Relaxed point defects in PS2BrZn4 (I-4)

Each is one defect in a periodic cell, named by the atoms that it adds and removes. Nearby atoms may have rearranged, and its site needn't be the most stable one. Unless it was free, the lattice is the bulk crystal's, which may come from another functional.

Br in place of one Zn atom (Br7P6S12Zn23, charge -3), loosely relaxed in r2SCAN:
48
Lattice="2.7735 -8.3206 -5.5255 2.7735 8.3206 -5.5255 8.3206 -2.7735 5.5255" pbc="T T T"
Br 5.544 -2.68 -8.421
Br 5.547 2.77 -8.276
S 8.317 0.007 -8.178
Zn 4.075 -4.322 -6.76
Zn 7.329 -1.375 -6.725
Zn 4.091 1.245 -6.72
S 6.067 -4.781 -5.842
P 2.81 -2.869 -5.56
S 5.686 -0.075 -5.595
P 2.804 2.762 -5.548
S 5.431 5.533 -5.521
P 8.607 -2.746 -5.41
P 13.304 -2.808 -5.193
Zn 4.399 -1.656 -4.479
Zn 10.266 -1.607 -4.413
Zn 11.72 -4.053 -4.349
Zn 6.856 1.522 -4.336
Zn 4.236 3.984 -4.234
Zn 7.034 -3.758 -4.108
Br 2.906 -0.132 -3.278
Br 8.316 -0.024 -2.771
S 5.572 2.692 -2.818
Br 8.215 5.514 -2.796
Br 8.353 -5.591 -2.708
S 5.532 -2.759 -2.712
S 10.97 -2.79 -2.518
Zn 9.922 1.477 -1.255
Zn 9.858 -9.621 -1.153
Zn 6.7 -7.088 -1.172
Zn 4.211 -4.069 -1.219
Zn 6.727 -1.479 -1.201
Zn 6.712 3.945 -1.229
Zn 9.802 -4.092 -1.038
Zn 4.372 1.634 -1.045
Zn 0.831 -1.427 -0.827
Br 2.174 0.725 -0.341
S 8.405 -8.135 0.038
P 5.535 -5.508 -0.004
S 8.226 -2.784 0.049
P 5.533 -0.025 0.047
S 8.184 2.501 -0.033
Zn 3.789 -1.045 1.14
Zn 9.654 -1.285 1.182
Zn 6.954 -4.312 1.314
Zn 7.085 0.967 1.318
Zn 9.691 -6.693 1.379
S 8.319 -5.46 2.818
S 8.41 -0.143 2.823

Br in place of one Zn atom (Br7P6S12Zn23, charge -2, atomic moments summing to 0.6 μB), loosely relaxed in r2SCAN:
48
Lattice="2.7735 -8.3206 -5.5255 2.7735 8.3206 -5.5255 8.3206 -2.7735 5.5255" pbc="T T T"
Br 5.589 -2.599 -8.41
Br 5.566 2.738 -8.272
S 8.357 -0.023 -8.04
Zn 3.989 -4.292 -6.737
Zn 4.123 1.292 -6.675
Zn 7.31 -1.335 -6.581
S 6.029 -4.797 -5.997
S 5.496 5.544 -5.557
P 2.795 -2.784 -5.526
S 5.632 -0.05 -5.475
P 2.811 2.753 -5.484
Br 4.579 -7.429 -5.357
P 8.569 -2.773 -5.361
Zn 4.309 -1.58 -4.326
Zn 10.096 -1.552 -4.27
Zn 6.868 1.569 -4.309
Zn 4.287 4.002 -4.252
Zn 12.181 -4.092 -4.203
Zn 6.951 -3.846 -4.179
Br 2.779 -0.1 -2.905
Br 8.176 5.528 -2.903
S 11.06 2.648 -2.832
S 5.607 2.741 -2.799
Br 8.343 -5.573 -2.703
S 5.535 -2.782 -2.721
Br 8.322 -0.056 -2.725
S 11.144 -2.78 -2.608
Zn 9.783 -9.608 -1.339
Zn 4.28 -4.102 -1.229
Zn 1.093 -1.635 -1.226
Zn 6.677 -1.501 -1.154
Zn 9.89 1.447 -1.201
Zn 6.775 4.005 -1.216
Zn 6.793 -7.112 -1.106
Zn 9.844 -4.043 -1.136
Zn 4.28 1.61 -1.115
P 10.539 5.193 -0.334
S 8.454 -8.289 0.035
P 5.579 -5.534 0.001
S 8.275 -2.762 0.037
P 5.443 0.004 0.015
S 8.253 2.618 0.01
Zn 9.619 -1.24 1.241
Zn 3.702 -0.958 1.158
Zn 7.003 1.101 1.22
Zn 9.724 -6.804 1.292
Zn 7.012 -4.326 1.282
S 8.332 -0.029 2.766

S in place of one Br atom (Br5P6S13Zn24, charge -1), relaxed in r2SCAN:
48
Lattice="2.7735 -8.3206 -5.5255 2.7735 8.3206 -5.5255 8.3206 -2.7735 5.5255" pbc="T T T"
Br 5.537 -2.776 -8.291
Zn 4.146 1.468 -6.927
Zn 3.979 -4.277 -6.719
Zn 7.128 -1.232 -6.741
S 5.539 0.024 -5.558
P 2.792 2.758 -5.554
P 2.801 -8.297 -5.5
S 5.525 -5.563 -5.506
P 8.316 -2.766 -5.526
Zn 4.307 -1.575 -4.365
Zn 6.788 -3.974 -4.326
Zn 12.339 -3.948 -4.337
Zn 9.848 -1.571 -4.319
Zn 6.808 1.567 -4.324
Zn 4.274 3.982 -4.322
Zn 4.098 -6.96 -4.121
S 5.544 -8.298 -2.767
S 2.777 -5.541 -2.767
Br 8.33 -5.547 -2.769
S 5.519 -2.798 -2.772
S 11.118 -2.748 -2.756
Br 2.773 0.004 -2.779
Br 8.306 -0.003 -2.762
S 5.532 2.76 -2.76
Br 8.312 5.542 -2.767
Zn 4.187 -4.226 -1.392
Zn 9.881 -9.592 -1.198
Zn 6.752 -7.074 -1.174
Zn 9.924 -4.014 -1.207
Zn 1.207 -1.507 -1.186
Zn 6.716 -1.549 -1.225
Zn 4.315 1.502 -1.201
Zn 9.919 1.531 -1.21
Zn 6.734 4.037 -1.226
S 8.344 -8.31 0.026
P 11.068 -5.559 0.018
P 5.526 -5.53 -0.022
S 2.78 -2.8 -0.021
S 8.314 -2.778 -0.005
P 5.545 -0.01 -0.004
S 8.31 2.772 -0.008
Zn 7.073 -4.385 1.194
Zn 3.99 -1.192 1.187
Zn 9.591 -1.198 1.194
Zn 7.05 1.197 1.22
Zn 9.776 -6.903 1.399
S 8.352 -5.548 2.761
S 8.327 -0.007 2.763

S in place of one P atom (Br6P5S13Zn24, charge +1), relaxed in r2SCAN:
48
Lattice="2.7735 -8.3206 -5.5255 2.7735 8.3206 -5.5255 8.3206 -2.7735 5.5255" pbc="T T T"
S 5.546 0.003 -11.044
Br 5.528 -2.74 -8.321
S 8.295 -0.025 -8.307
Zn 3.951 -4.27 -6.735
Zn 7.1 -1.266 -6.721
Zn 3.989 1.26 -6.726
S 5.516 -5.561 -5.546
P 8.305 -2.781 -5.522
S 5.538 -0.005 -5.513
S 11.083 -0.005 -5.528
P 2.778 2.771 -5.526
S 5.531 5.561 -5.511
Zn 4.304 -7.053 -4.255
Zn 6.789 -3.989 -4.312
Zn 12.319 -4.045 -4.273
Zn 4.285 -1.582 -4.308
Zn 9.81 -1.571 -4.312
Zn 6.806 1.568 -4.313
Zn 4.282 3.964 -4.304
Br 2.765 -5.573 -2.801
Br 8.316 -5.559 -2.768
S 5.546 -2.775 -2.762
S 11.127 -2.757 -2.788
Br 8.323 -0.004 -2.77
S 5.552 2.773 -2.761
Br 2.737 -0.001 -2.728
Zn 9.824 -9.549 -1.254
Zn 1.272 -1.525 -1.267
Zn 6.728 -7.046 -1.238
Zn 4.35 -4.019 -1.214
Zn 9.902 -4.03 -1.244
Zn 6.759 -1.511 -1.221
Zn 4.353 1.518 -1.212
Zn 9.891 1.483 -1.234
Zn 6.737 4.037 -1.209
P 5.543 -5.537 0.004
P 11.082 -5.531 0
S 8.335 -2.775 -0.023
P 5.565 0.009 -0.002
S 8.335 2.771 -0.02
Zn 9.567 -6.732 1.204
Zn 7.074 -4.329 1.193
Zn 4.055 -1.193 1.205
Zn 9.58 -1.211 1.199
Zn 7.065 1.203 1.232
S 8.316 -5.522 2.779
Br 5.581 -2.765 2.803
S 8.334 -0.027 2.781

S in place of one Zn atom (Br6P6S13Zn23, charge +2), loosely relaxed in r2SCAN:
48
Lattice="2.7735 -8.3206 -5.5255 2.7735 8.3206 -5.5255 8.3206 -2.7735 5.5255" pbc="T T T"
S 8.281 -0.137 -8.387
Br 5.529 -2.79 -8.264
Br 5.265 3.026 -8.1
Zn 3.911 -4.297 -6.724
Zn 6.985 -1.274 -6.71
Zn 3.924 1.327 -6.711
S 5.571 -5.661 -5.569
P 8.288 -2.779 -5.575
S 5.498 0.024 -5.532
S 11.036 -0.013 -5.524
S 5.571 5.531 -5.496
S 4.209 -7.167 -4.296
Zn 6.796 -4.006 -4.291
Zn 4.283 -1.587 -4.322
Zn 9.749 -1.557 -4.279
Zn 6.817 1.56 -4.327
Zn 4.293 3.939 -4.306
Zn 12.399 -4.023 -4.166
Br 8.309 -5.553 -2.809
S 5.561 -2.771 -2.781
S 11.112 -2.728 -2.787
Br 2.784 -0.006 -2.76
Br 8.329 0.028 -2.773
S 5.588 2.781 -2.762
Zn 6.744 -7.031 -1.273
Zn 4.325 -4.05 -1.28
Zn 1.373 -1.589 -1.33
Zn 6.808 -1.514 -1.256
Zn 4.442 1.423 -1.291
Zn 9.871 -9.486 -1.182
Zn 9.928 -4.039 -1.246
Zn 9.909 1.535 -1.215
Zn 6.797 4.057 -1.24
P 11.07 -5.557 0.014
P 5.527 -5.549 -0.045
S 8.348 -2.785 -0.042
P 0.208 0.005 0.034
P 5.646 0.001 0.002
S 8.385 2.856 0.014
P 11.038 0.024 0.054
Zn 7.042 -4.312 1.146
Zn 4.142 -1.262 1.128
Zn 9.52 -6.718 1.246
Zn 9.547 -1.226 1.209
Zn 7.122 1.25 1.22
S 8.263 -5.454 2.77
Br 5.633 -2.738 2.836
S 8.327 -0.028 2.789

S in place of one Zn atom (Br6P6S13Zn23, charge +1, atomic moments summing to 0.7 μB), relaxed in r2SCAN:
48
Lattice="2.7735 -8.3206 -5.5255 2.7735 8.3206 -5.5255 8.3206 -2.7735 5.5255" pbc="T T T"
S 8.24 -0.274 -8.397
Br 5.521 -2.776 -8.289
Br 5.267 3.02 -8.168
Zn 3.956 -4.255 -6.72
Zn 6.956 -1.325 -6.659
Zn 3.933 1.346 -6.729
S 5.66 -5.413 -5.676
P 8.359 -2.73 -5.55
S 5.495 0.039 -5.532
S 5.587 5.484 -5.537
P 2.928 8.194 -5.416
Zn 6.814 -3.929 -4.343
Zn 4.246 -1.55 -4.312
Zn 9.821 -1.516 -4.286
Zn 6.839 1.567 -4.346
Zn 4.307 3.929 -4.31
S 4.263 -7.395 -4.153
Zn 12.343 -4.032 -4.191
Br 8.292 -5.544 -2.797
S 5.552 -2.746 -2.794
S 11.098 -2.727 -2.765
Br 8.332 0.032 -2.782
S 5.626 2.785 -2.784
Br 2.763 0.01 -2.728
Zn 6.768 -7.073 -1.302
Zn 4.326 -4.086 -1.333
Zn 1.333 -1.595 -1.288
Zn 6.773 -1.485 -1.26
Zn 9.888 -3.999 -1.224
Zn 9.89 1.541 -1.207
Zn 4.406 1.55 -1.232
Zn 6.795 4.072 -1.24
Zn 10.006 -9.542 -1.078
P 5.542 -5.581 -0.102
S 8.318 -8.324 -0.035
P 11.055 -5.52 -0.003
S 8.307 -2.757 -0.027
P 5.597 0.029 -0.013
S 8.334 2.811 0.029
P 11.034 0.025 0.054
Zn 7.023 -4.335 1.128
Zn 4.157 -1.326 1.088
Zn 9.517 -6.682 1.225
Zn 9.545 -1.218 1.238
Zn 7.073 1.219 1.263
S 8.248 -5.465 2.763
Br 5.653 -2.751 2.821
S 8.322 -0.022 2.814

P in place of one Br atom (Br5P7S12Zn24, charge -2), relaxed in r2SCAN:
48
Lattice="2.7735 -8.3206 -5.5255 2.7735 8.3206 -5.5255 8.3206 -2.7735 5.5255" pbc="T T T"
Br 5.533 -2.769 -8.293
Zn 4.183 1.521 -6.968
Zn 3.983 -4.27 -6.705
Zn 7.122 -1.227 -6.74
P 2.817 -8.305 -5.509
S 5.544 -5.56 -5.532
P 8.315 -2.768 -5.531
S 5.532 0.001 -5.539
P 2.784 2.735 -5.531
Zn 4.31 -1.603 -4.36
Zn 6.816 1.565 -4.367
Zn 6.78 -3.971 -4.333
Zn 12.342 -3.922 -4.337
Zn 9.858 -1.564 -4.339
Zn 4.278 3.984 -4.338
Zn 4.03 -6.913 -4.086
S 5.532 -8.31 -2.779
P 2.772 -5.542 -2.769
Br 8.315 -5.55 -2.771
S 5.539 -2.792 -2.765
S 11.098 -2.745 -2.761
Br 2.774 0 -2.762
Br 8.315 0.007 -2.763
S 5.549 2.757 -2.777
Br 8.312 5.54 -2.765
Zn 4.154 -4.289 -1.451
Zn 9.88 -9.596 -1.179
Zn 6.707 -7.091 -1.174
Zn 9.934 -4.005 -1.211
Zn 1.198 -1.546 -1.168
Zn 6.72 -1.537 -1.231
Zn 4.33 1.517 -1.21
Zn 9.941 1.526 -1.187
Zn 6.734 4.038 -1.234
S 8.331 -8.3 0.002
P 11.053 -5.554 0.016
P 5.545 -5.503 -0.017
S 2.796 -2.797 -0.004
S 8.311 -2.774 -0.004
P 5.546 -0.003 -0.001
S 8.31 2.777 -0.005
Zn 7.097 -4.397 1.212
Zn 3.982 -1.186 1.191
Zn 9.577 -1.199 1.212
Zn 7.047 1.208 1.226
Zn 9.832 -6.945 1.445
S 8.346 -5.555 2.772
S 8.315 -0.001 2.773

P in place of one Br atom (Br5P7S12Zn24, charge -1, atomic moments summing to 0.6 μB), loosely relaxed in r2SCAN:
48
Lattice="2.7735 -8.3206 -5.5255 2.7735 8.3206 -5.5255 8.3206 -2.7735 5.5255" pbc="T T T"
Br 5.526 -2.772 -8.286
Zn 4.121 1.466 -7.009
Zn 4.001 -4.295 -6.716
Zn 7.127 -1.237 -6.739
S 5.523 0.021 -5.577
P 2.806 2.744 -5.552
P 2.82 -8.277 -5.487
S 5.54 -5.573 -5.505
P 2.758 -2.82 -5.484
P 8.322 -2.77 -5.532
Zn 4.315 -1.578 -4.365
Zn 6.797 -3.979 -4.335
Zn 12.347 -3.939 -4.347
Zn 9.848 -1.573 -4.325
Zn 6.796 1.549 -4.333
Zn 4.28 3.99 -4.323
Zn 4.113 -6.945 -4.06
S 5.569 -8.338 -2.765
Br 8.325 -5.553 -2.759
P 2.798 -5.541 -2.767
S 5.56 -2.77 -2.779
S 11.074 -2.803 -2.756
Br 2.774 0 -2.769
Br 8.32 0.009 -2.764
S 5.543 2.76 -2.768
Br 8.316 5.544 -2.758
Zn 4.172 -4.197 -1.475
Zn 9.882 -9.592 -1.193
Zn 6.729 -7.083 -1.179
Zn 9.9 -4.042 -1.189
Zn 1.205 -1.507 -1.177
Zn 6.726 -1.52 -1.225
Zn 4.33 1.514 -1.203
Zn 9.931 1.528 -1.189
Zn 6.741 4.037 -1.233
S 8.338 -8.304 0.026
P 5.497 -5.526 -0.043
S 2.783 -2.789 -0.014
S 8.31 -2.776 -0.004
P 5.55 0.002 0.001
S 8.316 2.775 -0.008
Zn 7.041 -4.357 1.189
Zn 4.006 -1.201 1.185
Zn 9.596 -1.207 1.203
Zn 7.055 1.206 1.221
Zn 9.738 -6.895 1.461
S 8.304 -5.51 2.773
S 8.331 -0.007 2.762

P in place of one S atom (Br6P7S11Zn24, charge -1), relaxed in r2SCAN:
48
Lattice="2.7735 -8.3206 -5.5255 2.7735 8.3206 -5.5255 8.3206 -2.7735 5.5255" pbc="T T T"
Br 5.513 -2.751 -8.266
S 8.321 -0.026 -8.285
Zn 3.997 -4.291 -6.719
Zn 7.111 -1.283 -6.723
Zn 3.975 1.277 -6.718
S 5.544 -5.564 -5.496
P 2.772 -2.772 -5.524
P 8.348 -2.768 -5.509
S 5.552 0 -5.548
S 11.098 -0.012 -5.526
P 2.774 8.318 -5.523
Zn 4.288 -7.129 -4.304
Zn 6.806 -3.967 -4.329
Zn 12.368 -3.988 -4.296
Zn 9.819 -1.556 -4.274
Zn 4.287 -1.548 -4.326
Zn 6.773 1.626 -4.279
Zn 4.322 3.934 -4.275
Br 8.331 -5.55 -2.762
Br 2.763 -5.546 -2.772
S 5.548 -2.762 -2.771
S 11.108 -2.768 -2.753
Br 2.73 -0.032 -2.781
Br 8.331 -0.025 -2.751
P 5.552 2.78 -2.763
S 11.071 2.763 -2.773
Zn 4.404 1.54 -1.254
Zn 9.898 -9.588 -1.226
Zn 6.765 -7.071 -1.23
Zn 4.348 -4.029 -1.217
Zn 9.893 -4.029 -1.216
Zn 1.193 -1.512 -1.236
Zn 6.739 -1.494 -1.207
Zn 9.848 1.513 -1.215
Zn 6.711 4.004 -1.249
P 5.552 -5.567 -0.031
S 2.758 -2.772 -0.038
S 8.317 -2.774 -0.005
P 5.527 -0.008 0.025
P 11.087 0.033 -0.013
S 8.322 2.782 0.031
Zn 9.571 -6.749 1.208
Zn 7.036 -4.347 1.2
Zn 4.024 -1.238 1.211
Zn 9.596 -1.195 1.2
Zn 7.063 1.193 1.209
Br 5.591 -2.75 2.758
S 8.34 0.001 2.769

P in place of one Zn atom (Br6P7S12Zn23, charge +3), loosely relaxed in r2SCAN:
48
Lattice="2.7735 -8.3206 -5.5255 2.7735 8.3206 -5.5255 8.3206 -2.7735 5.5255" pbc="T T T"
Br 5.514 -2.808 -8.275
Zn 3.825 -4.252 -6.803
Zn 6.937 -1.324 -6.692
Zn 3.903 1.196 -6.709
P 8.296 -2.776 -5.591
S 11.041 0.003 -5.555
P 2.865 -8.26 -5.475
P 2.762 -2.771 -5.49
S 5.501 0.004 -5.506
P 8.296 2.781 -5.469
S 5.552 5.535 -5.507
S 5.388 -5.779 -5.376
P 4.253 -7.121 -4.315
Zn 4.292 -1.587 -4.295
Zn 9.753 -1.551 -4.301
Zn 6.793 1.537 -4.284
Zn 4.289 3.941 -4.304
Zn 12.381 -4.005 -4.201
Zn 6.923 -3.89 -4.153
S 5.365 -8.24 -2.957
Br 2.889 -5.765 -2.896
Br 8.318 -5.557 -2.778
S 11.069 -2.766 -2.792
Br 2.785 0.006 -2.776
Br 8.329 0.025 -2.77
S 5.553 -2.747 -2.731
S 5.537 2.773 -2.748
Zn 4.455 1.32 -1.356
Zn 1.356 -1.495 -1.268
Zn 9.865 -9.498 -1.243
Zn 6.794 -6.921 -1.202
Zn 9.905 -4.032 -1.217
Zn 6.83 -1.488 -1.227
Zn 9.891 1.539 -1.232
Zn 6.77 4.018 -1.216
Zn 4.443 -3.96 -1.134
S 8.341 -2.782 -0.016
P 5.637 0.008 0.029
P 11.116 0.033 -0.047
S 8.38 2.84 -0.001
Zn 9.44 -6.65 1.144
Zn 4.126 -1.265 1.108
Zn 9.604 -1.203 1.133
Zn 7.055 -4.291 1.22
Zn 7.136 1.259 1.202
S 8.35 -0.038 2.728
S 8.32 -5.46 2.805
Br 5.563 -2.724 2.825

P in place of one Zn atom (Br6P7S12Zn23, charge +1), loosely relaxed in r2SCAN:
48
Lattice="2.7735 -8.3206 -5.5255 2.7735 8.3206 -5.5255 8.3206 -2.7735 5.5255" pbc="T T T"
Br 5.524 -2.8 -8.258
Br 5.119 3.117 -8.014
Zn 7.04 -1.27 -6.759
Zn 3.927 -4.339 -6.72
Zn 3.879 1.303 -6.685
P 8.28 -2.789 -5.584
S 5.517 0.017 -5.568
P 3.004 -8.265 -5.452
S 5.558 -5.776 -5.535
S 11.04 0.001 -5.54
S 5.569 5.54 -5.483
Zn 4.306 -1.6 -4.357
Zn 6.802 -4.019 -4.315
Zn 9.762 -1.577 -4.321
Zn 6.812 1.557 -4.345
Zn 4.285 3.95 -4.299
P 4.281 -7.005 -4.158
Zn 12.455 -3.923 -4.233
S 5.548 -8.373 -2.942
Br 8.326 -5.559 -2.81
S 5.545 -2.806 -2.792
S 11.096 -2.739 -2.782
Br 2.806 -0.037 -2.796
Br 8.334 0.015 -2.796
S 5.585 2.765 -2.765
Zn 6.749 -7.028 -1.283
Zn 4.287 -4.059 -1.27
Zn 6.823 -1.555 -1.284
Zn 1.323 -1.527 -1.253
Zn 4.446 1.37 -1.314
Zn 9.944 -4.064 -1.246
Zn 9.911 1.543 -1.208
Zn 6.8 4.05 -1.236
Zn 9.921 -9.534 -1.112
P 5.522 -5.552 -0.061
P 11.083 -5.586 0.011
S 8.348 -2.821 -0.042
P 5.684 -0.026 -0.026
S 8.393 2.864 0.027
P 11.01 0.017 0.085
Zn 4.158 -1.259 1.109
Zn 9.48 -6.681 1.233
Zn 7.009 -4.318 1.165
Zn 9.514 -1.24 1.224
Zn 7.135 1.249 1.207
S 8.251 -5.424 2.786
Br 5.61 -2.734 2.819
S 8.302 -0.036 2.793

P in place of one Zn atom (Br6P7S12Zn23, charge +2, atomic moments summing to 0.7 μB), loosely relaxed in r2SCAN:
48
Lattice="2.7735 -8.3206 -5.5255 2.7735 8.3206 -5.5255 8.3206 -2.7735 5.5255" pbc="T T T"
Br 5.514 -2.814 -8.268
Br 5.348 2.927 -8.159
Zn 3.868 -4.301 -6.749
Zn 6.972 -1.292 -6.744
Zn 3.914 1.287 -6.717
P 8.276 -2.775 -5.596
P 2.925 -8.271 -5.494
S 5.49 -5.779 -5.47
P 2.757 -2.795 -5.494
S 5.508 0.017 -5.541
S 11.041 0.002 -5.536
P 8.293 2.781 -5.519
S 5.556 5.544 -5.488
P 4.301 -7.11 -4.312
Zn 4.302 -1.594 -4.334
Zn 9.76 -1.573 -4.318
Zn 6.802 1.545 -4.308
Zn 4.282 3.946 -4.304
Zn 12.427 -3.967 -4.206
Zn 6.852 -3.948 -4.231
S 5.463 -8.285 -2.957
Br 8.319 -5.555 -2.798
S 5.538 -2.779 -2.756
S 11.094 -2.743 -2.788
Br 2.8 -0.015 -2.777
Br 8.331 0.015 -2.784
S 5.556 2.773 -2.753
Zn 1.353 -1.526 -1.281
Zn 6.821 -1.528 -1.255
Zn 4.445 1.359 -1.32
Zn 9.874 -9.506 -1.187
Zn 6.775 -6.97 -1.226
Zn 9.94 -4.052 -1.24
Zn 4.325 -4.043 -1.223
Zn 9.899 1.539 -1.215
Zn 6.78 4.034 -1.221
S 8.352 -2.805 -0.036
P 5.661 -0.007 0.003
P 11.052 0.021 0.029
S 8.388 2.86 0.017
Zn 4.143 -1.26 1.111
Zn 9.516 -6.719 1.246
Zn 7.054 -4.318 1.188
Zn 9.553 -1.227 1.189
Zn 7.135 1.26 1.204
S 8.293 -5.457 2.797
Br 5.589 -2.733 2.822
S 8.321 -0.035 2.76

Zn in place of one Br atom (Br5P6S12Zn25, charge +3), relaxed in r2SCAN:
48
Lattice="2.7735 -8.3206 -5.5255 2.7735 8.3206 -5.5255 8.3206 -2.7735 5.5255" pbc="T T T"
Br 5.579 -2.782 -8.258
S 8.31 0.005 -8.257
Zn 3.989 -4.279 -6.711
Zn 7.108 -1.277 -6.709
Zn 3.893 1.097 -6.47
P 2.772 -8.298 -5.512
S 5.571 -5.511 -5.512
P 8.309 -2.791 -5.515
P 2.851 -2.742 -5.476
S 5.595 -0.013 -5.458
P 2.83 2.827 -5.537
P 8.325 2.801 -5.457
S 5.551 5.602 -5.456
S 11.159 0.01 -5.409
Zn 4.524 -7.224 -4.464
Zn 12.454 -4.238 -4.28
Zn 6.814 -3.955 -4.254
Zn 12.407 -1.516 -4.264
Zn 6.797 1.596 -4.266
Zn 4.33 3.976 -4.274
Zn 4.31 -1.528 -4.203
Zn 9.613 -1.519 -4.206
S 11.175 -2.773 -2.759
Br 8.366 -5.521 -2.741
S 5.565 -2.762 -2.71
Br 2.759 0.026 -2.72
Br 8.329 0.041 -2.728
S 5.574 2.801 -2.732
Zn 9.934 -9.609 -1.441
Zn 6.635 -6.819 -1.411
Zn 1.348 -1.526 -1.277
Zn 6.775 -1.451 -1.214
Zn 4.387 1.547 -1.199
Zn 9.903 1.497 -1.247
Zn 6.766 4.036 -1.176
Zn 9.804 -4.096 -1.084
Zn 4.494 -3.835 -1
S 8.336 -2.716 0.014
P 5.556 0.025 0.015
S 8.343 2.746 -0.026
Zn 9.458 -6.482 1.131
Zn 7.046 -4.235 1.239
Zn 9.634 -1.163 1.203
Zn 7.079 1.207 1.199
Zn 4.082 -1.161 1.26
S 8.382 0.056 2.743
S 8.3 -5.447 2.805
Br 5.542 -2.734 2.797

Zn in place of one Br atom (Br5P6S12Zn25, charge -1), relaxed in r2SCAN:
48
Lattice="2.7735 -8.3206 -5.5255 2.7735 8.3206 -5.5255 8.3206 -2.7735 5.5255" pbc="T T T"
Br 5.466 -2.796 -8.261
S 8.397 -0.106 -8.302
Zn 3.944 -4.317 -6.651
Zn 7.03 -1.212 -6.72
S 5.655 -5.565 -5.604
P 8.298 -2.764 -5.629
S 5.448 0.022 -5.613
S 11.036 -0.057 -5.507
P 8.375 2.724 -5.499
P 2.845 -8.17 -5.314
P 2.681 -2.973 -5.276
Zn 6.862 -3.976 -4.381
Zn 4.312 -1.594 -4.392
Zn 6.765 1.487 -4.429
Zn 4.341 3.989 -4.412
Zn 9.767 -1.655 -4.322
Zn 12.361 -3.876 -4.208
Zn 4.481 -6.939 -4.117
Zn 2.848 -5.538 -2.946
S 5.67 -2.744 -2.823
Br 2.763 0.006 -2.751
Br 8.343 0.017 -2.765
S 5.587 2.764 -2.837
Br 8.307 -5.567 -2.737
S 10.972 -2.805 -2.679
S 11.03 2.904 -2.616
Zn 11.863 -0.756 -1.951
Zn 4.657 -4.503 -1.73
Zn 4.421 1.473 -1.298
Zn 6.748 4.057 -1.288
Zn 6.741 -7.151 -1.192
Zn 6.816 -1.508 -1.231
Zn 9.921 -9.562 -1.122
Zn 9.916 -4.168 -1.055
Zn 9.835 1.664 -1.059
Zn 1.221 -1.437 -1.037
S 2.825 -2.838 -0.12
S 8.334 -2.801 0.034
P 5.592 -0.012 -0.008
P 11.027 0.054 0.02
S 8.254 2.885 0.091
Zn 4.045 -1.292 1.112
Zn 9.585 -1.222 1.236
Zn 7.04 -4.326 1.257
Zn 7.044 1.221 1.264
Zn 9.388 -6.994 1.583
Br 5.588 -2.754 2.791
S 8.315 -0.014 2.797

Zn in place of one Br atom (Br5P6S12Zn25, charge -3), relaxed in r2SCAN:
48
Lattice="2.7735 -8.3206 -5.5255 2.7735 8.3206 -5.5255 8.3206 -2.7735 5.5255" pbc="T T T"
Br 5.514 -2.747 -8.364
Zn 5.571 2.769 -7.924
Zn 3.983 1.413 -6.975
Zn 3.983 -4.188 -6.78
Zn 7.075 -1.165 -6.757
S 5.571 -5.503 -5.653
P 8.293 -2.747 -5.62
S 11.022 -0.051 -5.636
S 5.485 -0.031 -5.476
Zn 3.658 -6.495 -4.501
Zn 6.8 -3.956 -4.376
Zn 9.793 -1.57 -4.352
Zn 6.833 1.553 -4.423
Zn 4.312 3.935 -4.418
Zn 12.286 -3.914 -4.342
Zn 4.339 -1.641 -4.274
S 5.293 -8.1 -2.795
Br 8.27 -5.539 -2.796
S 10.947 -2.837 -2.785
S 5.574 2.737 -2.814
Br 8.287 5.498 -2.832
S 5.678 -2.755 -2.732
Br 2.767 -0.027 -2.719
Br 8.337 -0.007 -2.74
S 11.369 2.511 -2.712
Zn 4.342 -4.192 -1.375
Zn 9.768 -9.71 -1.271
Zn 4.358 1.505 -1.262
Zn 6.748 4.059 -1.291
Zn 6.631 -7.066 -1.21
Zn 9.969 1.47 -1.188
Zn 9.866 -4.011 -1.148
Zn 1.209 -1.646 -1.127
Zn 6.738 -1.546 -1.11
S 8.3 2.768 -0.05
P 11.075 -5.527 0.03
P 5.5 0.004 0.039
P 5.649 -5.476 0.086
S 8.302 -2.803 0.116
S 2.852 -2.745 0.1
P 11.029 -0.102 0.078
Zn 10.185 -7.432 1.043
Zn 7.017 1.24 1.21
Zn 7.32 -4.618 1.335
Zn 9.515 -1.189 1.334
Zn 3.82 -0.997 1.27
S 8.213 0.034 2.812
P 8.308 -2.817 5.468

Zn in place of one Br atom (Br5P6S12Zn25, charge +2, atomic moments summing to 0.5 μB), relaxed in r2SCAN:
48
Lattice="2.7735 -8.3206 -5.5255 2.7735 8.3206 -5.5255 8.3206 -2.7735 5.5255" pbc="T T T"
Br 5.541 -2.768 -8.29
S 8.316 0.013 -8.256
Zn 3.994 -4.296 -6.741
Zn 7.099 -1.274 -6.725
Zn 3.952 1.2 -6.631
S 5.564 -5.536 -5.518
P 2.822 -2.79 -5.488
P 8.296 -2.791 -5.527
P 13.812 -2.72 -5.485
S 5.554 -0.005 -5.509
S 11.116 -0.017 -5.465
P 2.818 2.814 -5.547
P 8.315 2.794 -5.487
S 5.548 5.593 -5.476
Zn 4.444 -7.17 -4.39
Zn 12.359 -4.121 -4.304
Zn 6.808 -3.971 -4.269
Zn 9.718 -1.568 -4.27
Zn 4.284 -1.543 -4.257
Zn 6.788 1.581 -4.298
Zn 4.312 3.981 -4.286
Zn 12.811 -1.143 -3.866
S 11.121 -2.788 -2.777
Br 8.337 0.025 -2.76
S 5.562 2.787 -2.753
Br 8.338 -5.548 -2.739
S 5.56 -2.75 -2.737
Br 2.754 0.018 -2.73
Zn 9.87 -9.575 -1.34
Zn 6.726 -6.954 -1.267
Zn 1.292 -1.478 -1.219
Zn 6.783 -1.458 -1.219
Zn 4.379 1.532 -1.209
Zn 9.894 1.517 -1.227
Zn 6.753 4.037 -1.2
Zn 9.85 -4.086 -1.138
Zn 4.478 -3.855 -1.049
S 8.34 -2.743 0.001
P 5.555 0.015 0.012
S 8.315 2.749 -0.022
Zn 9.532 -6.628 1.212
Zn 7.058 -4.278 1.227
Zn 9.627 -1.186 1.197
Zn 7.069 1.198 1.219
Zn 4.067 -1.166 1.255
S 8.358 0.013 2.75
S 8.322 -5.473 2.804
Br 5.545 -2.749 2.786
